Relaxed crystal structures

BiSb3 (R-3m), relaxed in r2SCAN+rVV10:
{"group": "R-3m", "cell": {"a": 4.375, "c": 46.197}, "sites": [["Bi", "6c", 0, 0, 0.3151], ["Sb", "6c", 0, 0, 0.0701], ["Sb", "6c", 0, 0, 0.4357], ["Sb", "6c", 0, 0, 0.1828]]}

Bi3Sb (R3m), relaxed in r2SCAN:
{"group": "R3m", "cell": {"a": 4.486, "c": 24.511}, "sites": [["Bi", "3a", 0, 0, 0], ["Bi", "3a", 0, 0, 0.2279], ["Bi", "3a", 0, 0, 0.4949], ["Sb", "3a", 0, 0, 0.7292]]}
